Relaxed surfaces of Pr5Sn2Te2 (I4/mmm)

Miller indices refer to the conventional cell with roughly a = 4.5 Å, c = 56.8 Å. A slab's termination, or an adsorbate's site, needn't be the most stable one. Unless it was free, the lattice is the bulk crystal's, which may come from another functional.

A (001) slab (10 Pr, 4 Sn and 4 Te atoms), relaxed in RPBE with the first 10 atoms held:
18
Lattice="4.6312 0 0 0 4.6312 0 0 0 41.2969" pbc="T T F"
Te 0 0 6.372
Pr 2.316 2.316 7.044
Pr 0 0 9.631
Sn 2.316 2.316 10.291
Pr 2.316 0 12.875
Pr 0 2.316 12.875
Sn 2.316 2.316 15.458
Pr 0 0 16.043
Pr 2.316 2.316 18.845
Te 0 0 19.219
Te 2.316 2.316 22.219
Pr 0 0 22.517
Sn 0 0 25.645
Pr 2.316 2.316 25.576
Sn 2.316 2.316 28.848
Pr 0 0 28.904
Pr 2.316 2.316 31.895
Te 0 0 32.35

A (001) slab with H added as an adsorbate (1 H, 20 Pr, 8 Sn and 8 Te atoms), relaxed in RPBE with the first 20 atoms held:
37
Lattice="4.6312 4.6312 0 -4.6312 4.6312 0 0 0 41.2969" pbc="T T F"
Te 0 0 6.372
Te 0 4.631 6.372
Pr -2.316 2.316 7.044
Pr 2.316 2.316 7.044
Pr 0 0 9.631
Pr 0 4.631 9.631
Sn -2.316 2.316 10.291
Sn 2.316 2.316 10.291
Pr 0 2.316 12.875
Pr -2.316 4.631 12.875
Pr 2.316 4.631 12.875
Pr 0 6.947 12.875
Sn -2.316 2.316 15.458
Sn 2.316 2.316 15.458
Pr 0 0 16.043
Pr 0 4.631 16.043
Pr -2.316 2.316 18.845
Pr 2.316 2.316 18.845
Te 0 0 19.219
Te 0 4.631 19.219
Te 2.297 2.314 22.206
Te 2.297 6.949 22.206
Pr -0.015 4.631 22.532
Pr 4.605 4.631 22.532
Pr 2.281 2.313 25.592
Sn -0.043 4.631 25.629
Sn 4.606 4.631 25.63
Pr 2.281 6.95 25.592
Sn 2.262 2.429 28.864
Pr -4.611 4.631 28.887
Pr -0.127 4.631 28.886
Sn 2.262 6.833 28.864
Pr 2.256 2.695 32.044
Pr 2.256 6.568 32.044
Te -4.334 4.631 32.117
Te -0.417 4.631 32.114
H 2.253 4.631 33.218

A (001) slab with H added as an adsorbate (1 H, 20 Pr, 8 Sn and 8 Te atoms), relaxed in RPBE with the first 16 atoms held:
37
Lattice="4.6312 4.6312 0 -4.6312 4.6312 0 0 0 41.2969" pbc="T T F"
Te 0 0 6.446
Te 0 4.631 6.446
Pr -2.316 2.316 6.897
Pr 2.316 2.316 6.897
Pr 0 0 9.893
Sn -2.316 2.316 9.943
Sn 2.316 2.316 9.943
Pr 0 4.631 9.893
Sn 0 0 13.157
Pr -2.316 2.316 13.211
Pr 2.316 2.316 13.211
Sn 0 4.631 13.157
Pr 0 0 16.272
Pr 0 4.631 16.272
Te -2.316 2.316 16.575
Te 2.316 2.316 16.575
Te 0.001 0.001 19.57
Te 0.002 4.633 19.569
Pr -2.314 2.317 19.947
Pr 2.316 2.316 19.954
Pr 0.001 0.001 22.744
Pr 0.002 4.633 22.743
Sn -2.312 2.32 23.328
Sn 2.313 2.313 23.34
Pr -0.001 2.319 25.923
Pr -2.312 4.63 25.923
Pr 2.317 4.634 25.897
Pr 0.002 6.948 25.897
Sn 2.323 2.323 28.453
Sn 2.307 6.938 28.517
Pr -0.006 4.626 29.099
Pr 4.61 4.61 29.099
Pr 2.281 6.912 31.782
Pr 2.243 2.243 32.007
Te -0.048 4.583 32.344
Te 4.594 4.594 32.316
H 2.679 2.679 34.007

A (001) slab with H added as an adsorbate (1 H, 20 Pr, 8 Sn and 8 Te atoms), relaxed in RPBE with the first 16 atoms held:
37
Lattice="4.6312 4.6312 0 -4.6312 4.6312 0 0 0 41.2969" pbc="T T F"
Te 0 0 6.446
Te 0 4.631 6.446
Pr -2.316 2.316 6.897
Pr 2.316 2.316 6.897
Pr 0 0 9.893
Sn -2.316 2.316 9.943
Sn 2.316 2.316 9.943
Pr 0 4.631 9.893
Sn 0 0 13.157
Pr -2.316 2.316 13.211
Pr 2.316 2.316 13.211
Sn 0 4.631 13.157
Pr 0 0 16.272
Pr 0 4.631 16.272
Te -2.316 2.316 16.575
Te 2.316 2.316 16.575
Te 0 0 19.57
Te 0 4.631 19.57
Pr -2.316 2.317 19.946
Pr -2.316 6.945 19.946
Pr -4.63 4.631 22.746
Pr -0.002 4.631 22.746
Sn -2.316 2.318 23.333
Sn -2.316 6.944 23.333
Pr 0 2.316 25.919
Pr -2.316 4.631 25.923
Pr 2.316 4.631 25.871
Pr 0 6.947 25.919
Sn 2.316 2.421 28.409
Sn 2.316 6.841 28.409
Pr -4.508 4.631 29.239
Pr -0.124 4.631 29.238
H -2.317 4.631 30.46
Pr -2.316 2.487 31.689
Pr -2.316 6.775 31.689
Te 0.159 4.631 32.507
Te 4.471 4.631 32.507

A (001) slab (20 Pr, 8 Sn and 8 Te atoms), relaxed in RPBE with the first 20 atoms held:
36
Lattice="4.6312 4.6312 0 -4.6312 4.6312 0 0 0 41.2969" pbc="T T F"
Te 0 0 6.372
Te 0 4.631 6.372
Pr -2.316 2.316 7.044
Pr 2.316 2.316 7.044
Pr 0 0 9.631
Pr 0 4.631 9.631
Sn -2.316 2.316 10.291
Sn 2.316 2.316 10.291
Pr 0 2.316 12.875
Pr -2.316 4.631 12.875
Pr 2.316 4.631 12.875
Pr 0 6.947 12.875
Sn -2.316 2.316 15.458
Sn 2.316 2.316 15.458
Pr 0 0 16.043
Pr 0 4.631 16.043
Pr -2.316 2.316 18.845
Pr 2.316 2.316 18.845
Te 0 0 19.219
Te 0 4.631 19.219
Te 2.305 2.316 22.203
Te 2.305 6.947 22.203
Pr -0.011 4.631 22.533
Pr 4.62 4.631 22.533
Pr 2.297 2.316 25.568
Sn -0.019 4.631 25.64
Sn 4.613 4.631 25.64
Pr 2.297 6.946 25.568
Sn 2.286 2.315 28.832
Sn 2.286 6.948 28.832
Pr -0.029 4.631 28.894
Pr 4.6 4.631 28.895
Pr 2.283 2.314 31.871
Pr 2.283 6.948 31.871
Te -0.032 4.631 32.338
Te 4.597 4.631 32.338

A (001) slab with CO added as an adsorbate (1 C, 1 O, 20 Pr, 8 Sn and 8 Te atoms), relaxed in RPBE with the first 16 atoms held:
38
Lattice="4.6312 4.6312 0 -4.6312 4.6312 0 0 0 41.2969" pbc="T T F"
Te 0 0 6.446
Te 0 4.631 6.446
Pr -2.316 2.316 6.897
Pr 2.316 2.316 6.897
Pr 0 0 9.893
Sn -2.316 2.316 9.943
Sn 2.316 2.316 9.943
Pr 0 4.631 9.893
Sn 0 0 13.157
Pr -2.316 2.316 13.211
Pr 2.316 2.316 13.211
Sn 0 4.631 13.157
Pr 0 0 16.272
Pr 0 4.631 16.272
Te -2.316 2.316 16.575
Te 2.316 2.316 16.575
Te 0 0 19.57
Te 0 4.631 19.57
Pr -2.316 2.315 19.947
Pr 2.315 2.315 19.95
Pr -0.001 0 22.744
Pr -0.001 4.631 22.744
Sn -2.316 2.316 23.33
Sn 2.315 2.316 23.337
Pr 0.001 2.315 25.91
Pr -2.317 4.633 25.91
Pr 2.315 4.629 25.91
Pr -0.003 6.947 25.91
Sn 2.314 2.316 28.434
Sn 2.315 6.947 28.469
Pr -0.001 4.631 29.142
Pr 4.63 4.631 29.142
Pr 2.314 6.946 31.712
Pr 2.314 2.315 31.805
Te -0.001 4.631 32.376
Te 4.63 4.631 32.376
C 2.302 2.318 34.464
O 2.297 2.314 35.614

A (001) slab with CO added as an adsorbate (1 C, 1 O, 20 Pr, 8 Sn and 8 Te atoms), relaxed in RPBE with the first 20 atoms held:
38
Lattice="4.6312 4.6312 0 -4.6312 4.6312 0 0 0 41.2969" pbc="T T F"
Te 0 0 6.372
Te 0 4.631 6.372
Pr -2.316 2.316 7.044
Pr 2.316 2.316 7.044
Pr 0 0 9.631
Pr 0 4.631 9.631
Sn -2.316 2.316 10.291
Sn 2.316 2.316 10.291
Pr 0 2.316 12.875
Pr -2.316 4.631 12.875
Pr 2.316 4.631 12.875
Pr 0 6.947 12.875
Sn -2.316 2.316 15.458
Sn 2.316 2.316 15.458
Pr 0 0 16.043
Pr 0 4.631 16.043
Pr -2.316 2.316 18.845
Pr 2.316 2.316 18.845
Te 0 0 19.219
Te 0 4.631 19.219
Te 2.311 2.316 22.197
Te 2.311 6.947 22.203
Pr -0.005 4.632 22.537
Pr 4.626 4.632 22.537
Pr 2.307 2.316 25.542
Sn -0.009 4.632 25.646
Sn 4.622 4.632 25.646
Pr 2.307 6.948 25.574
Sn 2.299 2.318 28.789
Sn 2.299 6.949 28.832
Pr -0.017 4.634 28.915
Pr 4.615 4.633 28.915
Pr 2.296 2.319 31.901
Pr 2.297 6.949 31.869
Te -0.019 4.634 32.32
Te 4.612 4.634 32.32
C 2.286 2.317 34.673
O 2.279 2.313 35.818
